Relaxed structures: C2/c SrGeO3(10-1) on R-3m Bi2GeTe4(0001)

1 cell of SrGeO3(10-1) on 6 of Bi2GeTe4(0001), with [010] along [10-10]; the film is strained by +3.8% and −3.4% in the plane and −0.1% along its normal. The learned potential PET-MAD placed the film on the substrate, for up to three pairs of terminations. DFT then relaxed up to 6 Å on each side of the interface, with the rest of the substrate held and the rest of the film rigid, and the same atoms of each slab alone.

The interface (24 Bi, 36 Ge, 72 O, 24 Sr and 48 Te atoms), relaxed in r2SCAN+rVV10:
204
Lattice="0 7.5043 0 -12.9978 0 0 0 0 60.48" pbc="T T F"
Te -10.829 1.252 6.857
Te -6.496 1.252 6.857
Te -2.163 1.252 6.857
Te -12.995 5.005 6.857
Te -8.662 5.005 6.857
Te -4.33 5.005 6.857
Bi -12.992 0.002 8.6
Bi -8.66 0.002 8.6
Bi -4.327 0.002 8.6
Bi -10.826 3.754 8.6
Bi -6.493 3.754 8.6
Bi -2.161 3.754 8.6
Te -12.996 2.503 10.708
Te -8.663 2.503 10.708
Te -4.331 2.503 10.708
Te -10.829 6.255 10.708
Te -6.497 6.255 10.708
Te -2.164 6.255 10.708
Ge -10.831 1.251 12.345
Ge -6.499 1.251 12.345
Ge -2.166 1.251 12.345
Ge -8.665 5.003 12.345
Ge -4.333 5.003 12.345
Ge 0 5.003 12.345
Te -8.665 0 13.992
Te -4.333 0 13.992
Te 0 0 13.992
Te -10.831 3.752 13.992
Te -6.499 3.752 13.992
Te -2.166 3.752 13.992
Bi -8.665 2.501 16.085
Bi -4.333 2.501 16.085
Bi 0 2.501 16.085
Bi -10.831 6.254 16.085
Bi -6.499 6.254 16.085
Bi -2.166 6.254 16.085
Te -10.831 1.251 17.831
Te -6.499 1.251 17.831
Te -2.166 1.251 17.831
Te -8.665 5.003 17.831
Te -4.333 5.003 17.831
Te 0 5.003 17.831
Te -8.665 0 20.952
Te -4.333 0 20.952
Te 0 0 20.952
Te -10.831 3.752 20.952
Te -6.499 3.752 20.952
Te -2.166 3.752 20.952
Bi -8.665 2.501 22.698
Bi -4.333 2.501 22.698
Bi 0 2.501 22.698
Bi -10.831 6.254 22.698
Bi -6.499 6.254 22.698
Bi -2.166 6.254 22.698
Te -10.831 1.251 24.79
Te -6.499 1.251 24.79
Te -2.166 1.251 24.79
Te -8.665 5.003 24.79
Te -4.333 5.003 24.79
Te 0 5.003 24.79
Ge -8.665 0 26.437
Ge -4.333 0 26.437
Ge 0 0 26.437
Ge -10.831 3.752 26.437
Ge -6.499 3.752 26.437
Ge -2.166 3.752 26.437
Te -10.835 6.278 28.037
Te -12.98 2.495 28.097
Te -8.678 2.503 28.103
Te -4.341 2.541 28.065
Te -6.491 6.244 28.112
Te -2.18 6.249 28.108
Bi -2.179 1.202 30.145
Bi -6.522 1.229 30.179
Bi -10.842 1.256 30.22
Bi -12.975 4.983 30.161
Bi -8.709 4.983 30.152
Bi -4.348 5.023 30.25
Te -8.626 0.02 31.948
Te -4.334 0.038 31.949
Te -0.064 0.003 31.894
Te -10.854 3.725 31.935
Te -2.087 3.738 31.876
Te -6.59 3.761 31.874
O -10.827 6.268 33.74
O -4.355 4.5 33.788
Sr -8.898 5.176 34.887
Sr -2.419 5.547 34.926
Ge -5.235 3.873 35.093
Ge -11.727 6.853 35.056
O -11.713 1.139 35.266
O -5.213 2.081 35.265
O -2.982 0.241 35.52
O -9.486 2.989 35.52
O -6.835 4.224 35.615
O -0.325 6.481 35.571
Ge -4.278 0.993 36.327
Ge -10.775 2.223 36.325
Sr -0.996 1.494 36.443
Sr -7.501 1.718 36.436
O -4.302 4.588 36.493
O -10.798 6.121 36.452
O -8.196 6.605 37.031
O -1.697 4.107 37.059
O -5.481 0.236 37.289
O -11.974 2.97 37.3
O -9.887 1.197 37.533
O -3.391 2.004 37.544
Ge -3.262 3.784 37.703
Ge -9.763 6.917 37.671
Sr -12.703 5.237 37.943
Sr -6.215 5.477 37.946
O -0.507 0.378 38.491
O -7.01 2.817 38.5
O -4.041 4.133 39.185
O -10.541 6.557 39.154
Sr -4.949 1.539 39.661
Sr -11.422 1.661 39.655
Ge -1.38 0.063 39.931
Ge -7.876 3.167 39.934
O -7.785 4.962 40.086
O -1.29 5.771 40.103
O -12.224 3.936 40.269
O -5.706 6.731 40.252
O -2.949 0.477 40.45
O -9.469 2.837 40.445
O -0.398 0.826 41.237
O -6.917 2.387 41.249
Ge -0.409 4.686 41.248
Sr -10.158 5.357 41.243
Sr -3.66 5.359 41.244
Ge -6.908 6.033 41.242
O -10.843 0.377 42.039
O -4.366 2.74 42.038
O -1.61 3.985 42.237
O -8.09 6.781 42.222
O -6.03 4.945 42.385
O -12.528 5.758 42.403
Ge -12.435 0.049 42.552
Ge -5.936 3.15 42.558
Sr -8.893 1.552 42.832
Sr -2.369 1.671 42.823
O -9.747 4.117 43.344
O -3.241 6.538 43.367
O -0.294 0.435 43.987
O -6.79 2.85 44.014
Sr -1.171 5.292 44.529
Sr -7.645 5.414 44.524
Ge -10.6 3.815 44.8
Ge -4.099 6.919 44.803
O -4.008 1.21 44.955
O -10.511 2.019 44.972
O -8.447 0.184 45.138
O -1.929 2.979 45.121
O -12.17 4.229 45.319
O -5.692 6.589 45.314
Ge -9.629 0.934 46.116
Sr -12.88 1.607 46.113
Sr -6.381 1.605 46.112
Ge -3.131 2.281 46.111
O -9.618 4.579 46.106
O -3.14 6.139 46.118
O -7.066 4.129 46.908
O -0.589 6.492 46.907
O -10.83 0.233 47.106
O -4.313 3.029 47.091
O -2.252 1.193 47.254
O -8.751 2.006 47.271
Ge -8.658 3.801 47.421
Ge -2.159 6.902 47.426
Sr -5.116 5.304 47.701
Sr -11.59 5.423 47.692
O -5.986 0.42 48.204
O -12.489 2.808 48.197
O -9.516 4.132 48.863
O -3.02 6.6 48.874
Sr -10.324 1.488 49.422
Sr -3.823 1.734 49.418
Ge -6.743 0.06 49.696
Ge -0.244 3.17 49.69
O -0.146 4.955 49.817
O -6.648 5.777 49.821
O -4.562 3.991 50.029
O -11.053 6.736 50.034
O -8.308 0.402 50.329
O -1.81 2.827 50.323
O -5.669 0.819 50.901
O -12.168 2.409 50.896
Sr -9.028 5.248 50.911
Sr -2.527 5.477 50.912
Ge -5.749 4.743 51.014
Ge -12.246 5.985 51.012
O -7.042 3.976 51.806
O -0.542 6.752 51.804
O -3.234 0.482 52.022
O -9.733 2.743 52.025
O -11.275 4.938 52.069
O -4.776 5.789 52.07
Ge -4.86 0.066 52.385
Sr -1.103 1.432 52.426
Sr -7.6 1.792 52.434
Ge -11.361 3.157 52.385
O -5.909 0.551 53.611
O -12.415 2.676 53.608

The strained slab of C2/c SrGeO3(10-1) alone (24 Ge, 72 O and 24 Sr atoms), relaxed in r2SCAN+rVV10:
120
Lattice="0 7.5043 0 -12.9978 0 0 0 0 33.6" pbc="T T F"
O -4.147 4.286 6.865
O -10.64 6.394 6.863
Sr -8.91 5.169 8.03
Sr -2.412 5.501 8.035
Ge -5.171 3.79 8.107
Ge -11.67 6.881 8.104
O -11.729 1.159 8.419
O -5.228 2.008 8.415
O -6.798 4.191 8.496
O -0.299 6.478 8.487
O -2.985 0.172 8.698
O -9.484 2.994 8.695
Ge -4.277 0.954 9.482
Ge -10.774 2.213 9.482
Sr -0.998 1.46 9.562
Sr -7.495 1.712 9.56
O -4.35 4.537 9.585
O -10.853 6.13 9.582
O -8.211 6.55 10.147
O -1.711 4.116 10.155
O -5.479 0.22 10.466
O -11.97 2.948 10.471
O -9.871 1.171 10.667
O -3.377 1.993 10.67
Ge -3.28 3.779 10.794
Ge -9.779 6.887 10.787
Sr -12.703 5.215 11.066
Sr -6.202 5.456 11.06
O -0.504 0.345 11.606
O -7.005 2.819 11.614
O -4.041 4.142 12.285
O -10.542 6.529 12.279
Sr -4.942 1.522 12.783
Sr -11.416 1.644 12.777
Ge -1.373 0.045 13.053
Ge -7.87 3.149 13.056
O -7.779 4.944 13.208
O -1.284 5.754 13.225
O -12.218 3.919 13.391
O -5.7 6.714 13.374
O -2.943 0.46 13.572
O -9.462 2.819 13.567
O -0.392 0.809 14.359
O -6.911 2.37 14.371
Ge -0.402 4.669 14.37
Sr -10.152 5.339 14.365
Sr -3.653 5.341 14.366
Ge -6.902 6.016 14.364
O -10.837 0.359 15.161
O -4.359 2.723 15.16
O -8.084 6.763 15.344
O -1.603 3.968 15.359
O -6.023 4.927 15.507
O -12.522 5.74 15.524
Ge -12.429 0.031 15.674
Ge -5.93 3.132 15.679
Sr -2.363 1.653 15.945
Sr -8.886 1.534 15.954
O -9.74 4.099 16.466
O -3.235 6.52 16.488
O -0.288 0.417 17.109
O -6.783 2.833 17.136
Sr -7.638 5.396 17.645
Sr -1.165 5.274 17.651
Ge -10.594 3.797 17.922
Ge -4.093 6.902 17.925
O -4.002 1.192 18.076
O -10.505 2.002 18.094
O -1.923 2.962 18.243
O -8.441 0.166 18.26
O -12.163 4.212 18.44
O -5.685 6.571 18.436
Ge -9.623 0.917 19.238
Sr -12.874 1.589 19.235
Sr -6.374 1.587 19.234
Ge -3.125 2.264 19.233
O -9.612 4.561 19.227
O -3.134 6.122 19.24
O -7.059 4.111 20.03
O -0.582 6.475 20.029
O -10.824 0.216 20.228
O -4.307 3.011 20.213
O -2.246 1.175 20.375
O -8.745 1.988 20.393
Ge -8.652 3.783 20.543
Ge -2.153 6.885 20.548
Sr -5.109 5.286 20.823
Sr -11.583 5.405 20.814
O -5.98 0.402 21.326
O -12.482 2.79 21.319
O -9.509 4.114 21.985
O -3.013 6.583 21.996
Sr -10.317 1.471 22.543
Sr -3.816 1.716 22.54
Ge -6.736 0.042 22.818
Ge -0.237 3.152 22.812
O -0.14 4.938 22.938
O -6.642 5.759 22.943
O -4.555 3.974 23.151
O -11.047 6.718 23.156
O -1.804 2.809 23.445
O -8.302 0.385 23.451
O -5.663 0.801 24.023
O -12.162 2.392 24.018
Sr -9.022 5.231 24.033
Sr -2.521 5.459 24.033
Ge -5.743 4.726 24.136
Ge -12.24 5.967 24.134
O -7.036 3.958 24.928
O -0.535 6.734 24.926
O -3.227 0.465 25.143
O -9.727 2.725 25.146
O -11.269 4.92 25.191
O -4.77 5.771 25.192
Ge -4.854 0.048 25.507
Sr -1.096 1.414 25.548
Ge -11.355 3.14 25.507
Sr -7.594 1.775 25.556
O -5.903 0.533 26.733
O -12.409 2.659 26.73
